Relaxed surfaces of MoCrP2 (Pmn21)

Miller indices refer to the conventional cell with roughly a = 3.2 Å, b = 5.6 Å, c = 6.1 Å. A slab's termination, or an adsorbate's site, needn't be the most stable one. Unless it was free, the lattice is the bulk crystal's, which may come from another functional.

A (011) slab (12 Cr, 12 Mo and 24 P atoms), relaxed in r2SCAN with the first 24 atoms held:
48
Lattice="6.4084 0 0 -3.1975 8.4011 0 0 0 26.0465" pbc="T T F"
P 1.622 0.483 6.045
P 4.826 0.483 6.045
P 1.608 4.138 6.562
P 4.812 4.138 6.562
Cr 0.023 2.214 6.682
Cr 3.227 2.214 6.682
Cr -1.579 6.553 6.793
Cr 1.625 6.553 6.793
Mo 0.014 4.688 8.349
Mo 3.218 4.688 8.349
Mo 1.603 0.532 8.439
Mo 4.807 0.532 8.439
P 0.013 7.063 8.584
P 3.217 7.063 8.584
P 0.014 2.263 9.147
P 3.218 2.263 9.147
P -1.582 4.353 10.22
P 1.622 4.353 10.22
P -1.596 7.929 10.768
P 1.608 7.929 10.768
Cr -0.002 6.101 10.919
Cr 3.203 6.101 10.919
Cr 1.624 1.93 10.951
Cr 4.828 1.93 10.951
Mo 0.009 0.065 12.577
Mo 3.213 0.065 12.577
Mo -1.598 4.312 12.601
Mo 1.606 4.312 12.601
P 0.006 2.447 12.734
P 3.21 2.447 12.734
P 0.015 6.038 13.313
P 3.219 6.038 13.313
P -1.585 8.192 14.433
P 1.619 8.192 14.433
Cr 0.01 1.503 15.033
Cr 3.214 1.503 15.033
P 1.639 3.402 15.018
P 4.843 3.402 15.018
Cr -1.583 5.768 15.133
Cr 1.621 5.768 15.133
Mo 0.032 3.875 16.686
Mo 3.236 3.875 16.686
Mo -1.562 8.183 16.752
Mo 1.642 8.183 16.752
P 0.006 6.246 16.967
P 3.21 6.246 16.967
P 0.042 1.522 17.402
P 3.247 1.522 17.402

A (011) slab with H added as an adsorbate (12 Cr, 1 H, 12 Mo and 24 P atoms, net moment 0.2 μB), relaxed in r2SCAN with the first 24 atoms held:
49
Lattice="6.4084 0 0 -3.1975 8.4011 0 0 0 26.0465" pbc="T T F"
P 1.622 0.483 6.045
P 4.826 0.483 6.045
P 1.608 4.138 6.562
P 4.812 4.138 6.562
Cr 0.023 2.214 6.682
Cr 3.227 2.214 6.682
Cr -1.579 6.553 6.793
Cr 1.625 6.553 6.793
Mo 0.014 4.688 8.349
Mo 3.218 4.688 8.349
Mo 1.603 0.532 8.439
Mo 4.807 0.532 8.439
P 0.013 7.063 8.584
P 3.217 7.063 8.584
P 0.014 2.263 9.147
P 3.218 2.263 9.147
P -1.582 4.353 10.22
P 1.622 4.353 10.22
P -1.596 7.929 10.768
P 1.608 7.929 10.768
Cr -0.002 6.101 10.919
Cr 3.203 6.101 10.919
Cr 1.624 1.93 10.951
Cr 4.828 1.93 10.951
Mo 0.006 0.066 12.577
Mo 3.215 0.065 12.575
Mo -1.598 4.311 12.599
Mo 1.606 4.31 12.606
P 0.003 2.447 12.735
P 3.213 2.446 12.735
P 0.019 6.04 13.317
P 3.217 6.039 13.315
P -1.584 8.199 14.426
P 1.617 8.17 14.431
Cr 0 1.504 15.037
Cr 3.226 1.507 15.035
P 1.634 3.371 15.009
P 4.84 3.405 15.007
Cr 1.631 5.743 15.141
Cr -1.586 5.769 15.123
Mo 0.015 3.889 16.714
Mo 3.252 3.882 16.72
Mo -1.57 8.174 16.741
Mo 1.635 8.186 16.753
P 0.008 6.257 16.955
P 3.209 6.255 16.961
P 0.054 1.508 17.396
P 3.219 1.504 17.394
H 4.836 3.82 17.734

A (011) slab with OH added as an adsorbate (12 Cr, 1 H, 12 Mo, 1 O and 24 P atoms, net moment 0.5 μB), relaxed in r2SCAN with the first 24 atoms held:
50
Lattice="6.4084 0 0 -3.1975 8.4011 0 0 0 26.0465" pbc="T T F"
P 0.048 1.487 6.153
P 3.253 1.487 6.153
P 0.012 6.216 6.592
P 3.216 6.216 6.592
Mo -1.555 8.152 6.816
Mo 1.649 8.152 6.816
Mo 0.038 3.844 6.869
Mo 3.242 3.844 6.869
Cr -1.576 5.735 8.417
Cr 1.628 5.735 8.417
Cr 0.016 1.465 8.514
Cr 3.221 1.465 8.514
P 1.646 3.369 8.541
P 4.851 3.369 8.541
P -1.576 8.135 9.147
P 1.628 8.135 9.147
P 0.021 6.044 10.22
P 3.225 6.044 10.22
P 0 2.451 10.786
P 3.204 2.451 10.786
Mo 0.014 0.084 10.976
Mo 3.218 0.084 10.976
Mo -1.596 4.306 10.952
Mo 1.608 4.306 10.952
Cr 1.629 1.939 12.593
Cr 4.826 1.939 12.591
Cr 0.004 6.099 12.618
Cr 3.21 6.113 12.638
P -1.58 7.941 12.772
P 1.611 7.938 12.778
P -1.596 4.335 13.34
P 1.621 4.333 13.338
P 0.012 2.268 14.369
P 3.213 2.288 14.384
P 0.004 7.08 14.912
Mo 1.602 0.538 15.114
Mo 4.794 0.538 15.109
P 3.215 7.066 15.083
Mo 0.015 4.706 15.173
Mo 3.221 4.724 15.216
Cr 0.012 2.304 16.803
Cr 3.239 2.194 16.877
P 1.617 4.147 16.943
Cr -1.477 6.566 16.876
Cr 1.495 6.59 16.867
P 4.805 4.14 16.953
P 1.513 0.569 17.499
P 4.966 0.554 17.498
O 0.018 6.546 18.161
H 0.017 7.291 18.772

A (011) slab (12 Cr, 12 Mo and 24 P atoms), relaxed in r2SCAN with the first 24 atoms held:
48
Lattice="6.4084 0 0 -3.1975 8.4011 0 0 0 26.0465" pbc="T T F"
P 0.048 1.487 6.153
P 3.253 1.487 6.153
P 0.012 6.216 6.592
P 3.216 6.216 6.592
Mo -1.555 8.152 6.816
Mo 1.649 8.152 6.816
Mo 0.038 3.844 6.869
Mo 3.242 3.844 6.869
Cr -1.576 5.735 8.417
Cr 1.628 5.735 8.417
Cr 0.016 1.465 8.514
Cr 3.221 1.465 8.514
P 1.646 3.369 8.541
P 4.851 3.369 8.541
P -1.576 8.135 9.147
P 1.628 8.135 9.147
P 0.021 6.044 10.22
P 3.225 6.044 10.22
P 0 2.451 10.786
P 3.204 2.451 10.786
Mo 0.014 0.084 10.976
Mo 3.218 0.084 10.976
Mo -1.596 4.306 10.952
Mo 1.608 4.306 10.952
Cr 1.624 1.942 12.588
Cr 4.83 1.941 12.588
Cr 0.004 6.102 12.623
Cr 3.21 6.103 12.623
P -1.585 7.932 12.775
P 1.619 7.932 12.775
P -1.594 4.334 13.342
P 1.611 4.337 13.342
P 0.012 2.29 14.38
P 3.217 2.292 14.379
P 0.011 7.081 14.96
P 3.215 7.082 14.96
Mo 4.805 0.549 15.096
Mo 1.602 0.55 15.097
Mo 0.009 4.708 15.203
Mo 3.212 4.709 15.202
Cr -1.584 6.573 16.752
Cr 1.625 6.574 16.751
Cr 0.017 2.234 16.854
Cr 3.223 2.233 16.857
P 1.604 4.156 16.985
P 4.808 4.155 16.985
P 1.612 0.503 17.49
P 4.827 0.504 17.491
